Relaxed structures from a DFT study of the Σ11 (332)[1-10] symmetric tilt grain boundary in bcc W

They can include metastable forms and reference structures, such as a clean host or a free molecule. Learned potentials proposed many of the starting structures, and made any amorphous part.

One form of the boundary (W38), relaxed in r2SCAN:
{"group": "P2_12_12", "cell": {"a": 5.255, "b": 26.196, "c": 4.482}, "sites": [["W", "2a", 0, 0, 0.4666], ["W", "4c", 0.0433, 0.7257, 0.0235], ["W", "4c", 0.0455, 0.4482, 0.5327], ["W", "4c", 0.0891, 0.8227, 0.9655], ["W", "4c", 0.0901, 0.104, 0.4667], ["W", "4c", 0.1365, 0.6281, 0.0311], ["W", "4c", 0.1367, 0.3444, 0.5328], ["W", "4c", 0.1809, 0.9234, 0.9671], ["W", "4c", 0.1865, 0.2119, 0.4774], ["W", "4c", 0.2273, 0.5259, 0.0334]]}

One form of the boundary (W38), relaxed in r2SCAN:
{"group": "P2_12_12", "cell": {"a": 5.255, "b": 26.196, "c": 4.482}, "sites": [["W", "2b", 0, 0.5, 0.9667], ["W", "4c", 0.0433, 0.2257, 0.5235], ["W", "4c", 0.0455, 0.9482, 0.0326], ["W", "4c", 0.0892, 0.3227, 0.4655], ["W", "4c", 0.0901, 0.604, 0.9667], ["W", "4c", 0.1365, 0.1281, 0.5311], ["W", "4c", 0.1366, 0.8444, 0.0328], ["W", "4c", 0.1809, 0.4234, 0.4672], ["W", "4c", 0.1864, 0.7119, 0.9773], ["W", "4c", 0.2273, 0.0259, 0.5334]]}

One form of the boundary (W76), relaxed in r2SCAN:
76
Lattice="8.9633 0 0 0 5.2552 0 0 0 26.2194" pbc="T T T"
W 0.002 2.628 0.63
W 4.479 2.628 0.63
W 2.241 1.191 1.301
W 6.722 1.197 1.307
W 4.485 5.013 1.977
W 8.96 5.013 1.977
W 2.241 3.583 2.669
W 6.722 3.585 2.671
W 0.001 2.147 3.307
W 4.48 2.147 3.307
W 2.241 0.71 4.013
W 6.722 0.726 4.046
W 4.492 4.538 4.644
W 8.953 4.538 4.644
W 2.241 3.108 5.402
W 6.722 3.078 5.439
W 0.01 1.635 5.898
W 4.471 1.635 5.898
W 2.241 0.244 6.875
W 0 4.075 7.184
W 4.482 4.075 7.184
W 6.722 0.244 7.494
W 4.492 1.635 8.471
W 8.953 1.635 8.471
W 2.241 3.078 8.93
W 6.722 3.108 8.967
W 0.01 4.538 9.725
W 4.472 4.538 9.725
W 2.241 0.726 10.323
W 6.722 0.71 10.356
W 4.483 2.147 11.062
W 8.962 2.147 11.062
W 2.241 3.585 11.698
W 6.722 3.583 11.7
W 0.004 5.013 12.392
W 4.478 5.013 12.392
W 2.241 1.197 13.062
W 6.722 1.191 13.067
W 4.484 2.628 13.739
W 8.961 2.628 13.739
W 2.241 4.059 14.417
W 6.722 4.064 14.411
W 0.004 0.242 15.086
W 4.478 0.242 15.086
W 2.241 1.67 15.781
W 6.722 1.673 15.779
W 4.483 3.109 16.417
W 8.962 3.109 16.417
W 6.722 4.545 17.122
W 2.241 4.529 17.156
W 0.01 0.717 17.753
W 4.472 0.717 17.753
W 6.722 2.147 18.512
W 2.241 2.177 18.549
W 4.492 3.62 19.008
W 8.953 3.62 19.008
W 6.722 5.012 19.984
W 0 1.18 20.294
W 4.482 1.18 20.294
W 2.241 5.012 20.604
W 0.01 3.62 21.581
W 4.471 3.62 21.581
W 6.722 2.177 22.039
W 2.241 2.147 22.076
W 4.492 0.717 22.835
W 8.953 0.717 22.835
W 6.722 4.529 23.432
W 2.241 4.545 23.466
W 0.001 3.109 24.171
W 4.48 3.109 24.171
W 2.241 1.673 24.809
W 6.722 1.67 24.808
W 4.485 0.242 25.502
W 8.96 0.242 25.502
W 2.241 4.064 26.177
W 6.722 4.059 26.172

One form of the boundary (W152), relaxed in r2SCAN:
152
Lattice="4.4816 -5.2552 0 8.9633 10.5103 0 0 0 26.2122" pbc="T T T"
W 2.245 -1.154 0.024
W 6.727 -1.16 0.025
W 6.728 4.096 0.026
W 11.21 4.099 0.025
W 4.487 -2.589 0.698
W 4.487 2.663 0.701
W 8.968 2.663 0.701
W 8.968 7.921 0.698
W 2.246 1.231 1.376
W 6.728 1.229 1.377
W 6.727 6.484 1.377
W 11.208 6.49 1.375
W 8.966 10.31 2.047
W 4.49 -0.203 2.053
W 4.487 5.05 2.057
W 8.967 5.052 2.051
W 2.247 -1.633 2.736
W 6.729 -1.638 2.743
W 6.726 3.617 2.739
W 11.207 3.623 2.739
W 4.488 -3.071 3.377
W 4.486 2.181 3.383
W 8.969 2.183 3.385
W 8.968 7.44 3.378
W 6.734 0.749 4.102
W 2.249 0.76 4.119
W 6.725 6.012 4.101
W 11.203 6.014 4.092
W 4.486 -0.682 4.718
W 4.483 4.574 4.734
W 8.967 4.579 4.729
W 8.973 9.834 4.712
W 2.247 -2.102 5.477
W 6.729 -2.143 5.491
W 11.208 3.146 5.462
W 6.727 3.15 5.458
W 4.471 -3.585 5.976
W 4.505 1.682 5.988
W 8.966 1.691 6.005
W 8.969 6.936 5.991
W 6.717 0.27 6.96
W 6.727 5.514 6.96
W 11.213 5.528 6.959
W 8.966 9.339 7.243
W 4.485 -1.172 7.252
W 4.475 4.105 7.288
W 8.971 4.105 7.279
W 2.24 0.246 7.557
W 4.496 -3.645 8.544
W 4.452 1.608 8.552
W 8.961 1.596 8.57
W 8.959 6.853 8.56
W 2.239 -2.219 9.002
W 6.719 -2.158 9.02
W 6.719 3.038 8.968
W 11.199 3.039 8.979
W 4.473 -0.75 9.797
W 4.481 4.501 9.82
W 8.956 4.495 9.814
W 8.958 9.753 9.792
W 2.233 0.676 10.426
W 6.709 0.691 10.402
W 6.72 5.942 10.41
W 11.207 5.933 10.397
W 4.477 -3.143 11.127
W 4.476 2.113 11.132
W 8.957 2.112 11.132
W 8.96 7.366 11.126
W 2.236 -1.711 11.76
W 6.715 -1.704 11.767
W 11.201 3.547 11.759
W 6.717 3.551 11.761
W 4.475 -0.279 12.465
W 4.475 4.978 12.471
W 8.959 4.975 12.466
W 8.96 10.229 12.46
W 2.235 1.157 13.131
W 6.716 1.159 13.132
W 6.718 6.416 13.132
W 11.2 6.409 13.13
W 4.477 -2.666 13.805
W 4.476 2.592 13.807
W 8.957 2.592 13.807
W 8.958 7.845 13.804
W 2.237 -1.235 14.481
W 6.718 -1.229 14.483
W 6.716 4.026 14.483
W 11.199 4.024 14.482
W 4.479 -5.055 15.153
W 4.478 0.203 15.157
W 8.958 0.205 15.163
W 8.955 5.458 15.159
W 2.238 1.632 15.845
W 6.719 1.638 15.845
W 6.716 6.893 15.85
W 11.198 6.888 15.842
W 4.477 -2.185 16.484
W 4.476 3.072 16.491
W 8.959 3.074 16.489
W 8.957 8.327 16.483
W 2.242 -0.759 17.198
W 6.72 -0.757 17.207
W 6.71 4.506 17.208
W 11.196 4.496 17.225
W 4.472 -4.579 17.818
W 4.478 0.676 17.835
W 8.962 0.682 17.84
W 8.959 5.937 17.824
W 2.237 2.11 18.568
W 6.718 2.105 18.564
W 6.716 7.398 18.597
W 11.197 7.357 18.583
W 4.476 -1.68 19.097
W 4.479 3.564 19.111
W 8.94 3.573 19.094
W 8.974 8.84 19.082
W 2.231 -0.272 20.065
W 6.718 -0.259 20.066
W 6.727 4.985 20.066
W 4.479 -4.084 20.349
W 8.97 1.15 20.394
W 4.474 1.15 20.385
W 8.96 6.427 20.358
W 11.205 5.01 20.663
W 8.949 8.9 21.65
W 4.486 -1.598 21.666
W 8.993 3.647 21.658
W 4.484 3.659 21.676
W 2.246 2.216 22.085
W 6.726 2.217 22.074
W 6.726 7.413 22.126
W 11.206 7.475 22.108
W 4.487 -4.498 22.898
W 4.489 0.76 22.921
W 8.964 0.754 22.926
W 8.971 6.005 22.903
W 2.238 -0.677 23.503
W 6.725 -0.686 23.517
W 6.736 4.564 23.508
W 11.212 4.579 23.532
W 4.484 -2.111 24.232
W 4.488 3.144 24.238
W 8.968 3.142 24.238
W 8.968 8.398 24.233
W 2.244 1.708 24.865
W 6.728 1.704 24.867
W 6.73 6.959 24.873
W 11.209 6.966 24.867
W 4.484 -4.974 25.566
W 4.486 0.28 25.572
W 8.969 0.277 25.577
W 8.97 5.534 25.572

The boundary's supercell (W152), relaxed in r2SCAN:
152
Lattice="8.9633 5.2552 0 -8.9633 5.2552 0 0 0 26.1958" pbc="T T T"
W 0.141 2.509 0.649
W -4.341 7.765 0.649
W 0.141 7.765 0.649
W 4.622 7.765 0.649
W -6.585 6.331 1.325
W -2.103 6.331 1.325
W 2.378 6.331 1.325
W 6.86 6.331 1.325
W -4.343 4.894 1.977
W 0.139 4.894 1.977
W 4.62 4.894 1.977
W 0.139 10.149 1.977
W -2.1 3.471 2.693
W 2.381 3.47 2.693
W -2.1 8.726 2.693
W 2.381 8.726 2.693
W 0.131 2.034 3.324
W -4.35 7.289 3.324
W 0.131 7.29 3.324
W 4.613 7.29 3.324
W -6.583 5.855 4.047
W -2.101 5.855 4.047
W 2.381 5.855 4.047
W 6.862 5.855 4.047
W -4.335 4.412 4.612
W 0.146 4.412 4.612
W 4.628 4.413 4.612
W 0.146 9.668 4.612
W -2.144 2.964 5.519
W 2.338 2.963 5.519
W -2.144 8.219 5.519
W 2.337 8.219 5.519
W 0.1 1.543 5.88
W -4.381 6.799 5.881
W 0.1 6.798 5.88
W 4.582 6.799 5.88
W -4.582 4.171 7.156
W -0.1 4.171 7.156
W 4.381 4.171 7.155
W -0.1 9.426 7.156
W -6.819 5.592 7.517
W -2.337 5.591 7.517
W 2.144 5.592 7.517
W 6.626 5.592 7.517
W -0.146 1.785 8.424
W -4.628 7.041 8.424
W -0.146 7.041 8.424
W 4.335 7.041 8.424
W -2.381 3.228 8.989
W 2.101 3.228 8.99
W -2.381 8.483 8.989
W 2.101 8.483 8.99
W -4.613 4.662 9.712
W -0.131 4.662 9.712
W 4.35 4.662 9.712
W -0.131 9.918 9.712
W -6.863 6.099 10.343
W -2.381 6.099 10.343
W 2.1 6.099 10.343
W 6.582 6.099 10.343
W -0.139 2.267 11.059
W -4.62 7.522 11.059
W -0.139 7.522 11.059
W 4.343 7.522 11.059
W -2.378 3.704 11.711
W 2.104 3.704 11.711
W -2.378 8.959 11.711
W 2.103 8.959 11.711
W -4.622 5.137 12.387
W -0.141 5.137 12.387
W 4.341 5.137 12.387
W -0.141 10.393 12.387
W 2.1 1.314 13.067
W -2.382 6.569 13.067
W 2.1 6.569 13.067
W 6.582 6.569 13.067
W -4.622 2.746 13.747
W -0.141 2.746 13.747
W 4.341 2.746 13.747
W -0.141 8.001 13.747
W -6.86 4.179 14.423
W -2.378 4.179 14.423
W 2.103 4.179 14.423
W 6.585 4.179 14.423
W -0.139 0.361 15.075
W -4.62 5.616 15.075
W -0.139 5.616 15.075
W 4.343 5.616 15.075
W -2.381 1.785 15.791
W 2.1 1.785 15.791
W -2.381 7.04 15.791
W 2.1 7.04 15.791
W -4.613 3.221 16.422
W -0.131 3.221 16.422
W 4.35 3.221 16.422
W -0.131 8.476 16.422
W -6.862 4.655 17.145
W -2.381 4.655 17.145
W 2.101 4.655 17.145
W 6.583 4.655 17.145
W -0.146 0.843 17.71
W -4.628 6.098 17.71
W -0.146 6.098 17.71
W 4.335 6.098 17.71
W -2.337 2.292 18.617
W 2.144 2.291 18.617
W -2.338 7.547 18.617
W 2.144 7.546 18.617
W -4.582 3.712 18.978
W -0.1 3.712 18.978
W 4.381 3.712 18.979
W -0.1 8.967 18.978
W 0.1 1.084 20.254
W -4.381 6.339 20.253
W 0.1 6.339 20.254
W 4.582 6.339 20.253
W -6.626 4.919 20.615
W -2.144 4.918 20.615
W 2.337 4.919 20.615
W 6.819 4.918 20.615
W -4.335 3.47 21.522
W 0.146 3.47 21.522
W 4.628 3.47 21.522
W 0.146 8.725 21.522
W -2.101 2.027 22.088
W 2.381 2.027 22.087
W -2.101 7.282 22.087
W 2.381 7.282 22.087
W 0.131 0.593 22.81
W -4.35 5.848 22.81
W 0.131 5.848 22.81
W 4.613 5.848 22.81
W -6.582 4.412 23.441
W -2.1 4.412 23.441
W 2.381 4.412 23.441
W 6.863 4.412 23.441
W -4.343 2.988 24.157
W 0.139 2.988 24.157
W 4.62 2.988 24.157
W 0.139 8.243 24.157
W -2.103 1.551 24.809
W 2.378 1.551 24.809
W -2.104 6.806 24.809
W 2.378 6.806 24.809
W 0.141 0.118 25.485
W -4.341 5.373 25.485
W 0.141 5.373 25.485
W 4.622 5.373 25.485
W -6.582 3.941 26.165
W -2.1 3.941 26.165
W 2.382 3.941 26.165
W -2.1 9.196 26.165

The cleaved cell (W38), relaxed in r2SCAN:
38
Lattice="4.4816 0 0 0 5.2552 0 0 0 39.1958" pbc="T T F"
W 4.331 4.254 7.227
W 2.089 0.362 7.776
W 4.329 1.818 8.37
W 2.09 3.197 8.923
W 4.33 4.667 9.692
W 2.09 0.823 10.34
W 4.333 2.274 11.02
W 2.09 3.699 11.701
W 4.334 5.138 12.399
W 2.093 1.315 13.064
W 4.332 2.752 13.735
W 2.097 4.176 14.419
W 4.336 0.36 15.059
W 2.096 1.785 15.774
W 4.345 3.217 16.409
W 2.099 4.66 17.123
W 4.334 0.845 17.698
W 2.142 2.294 18.622
W 4.385 3.723 18.957
W 0.093 1.095 20.238
W 2.336 4.922 20.574
W 0.145 3.473 21.498
W 2.38 2.032 22.073
W 0.133 0.59 22.787
W 2.383 4.412 23.422
W 0.143 2.988 24.136
W 2.382 1.549 24.777
W 0.146 0.125 25.461
W 2.386 3.943 26.132
W 0.144 2.51 26.797
W 2.388 1.072 27.495
W 0.146 4.902 28.176
W 2.389 3.451 28.856
W 0.149 2.04 29.504
W 2.389 0.57 30.272
W 0.149 4.445 30.826
W 2.389 2.99 31.42
W 0.148 1.626 31.969
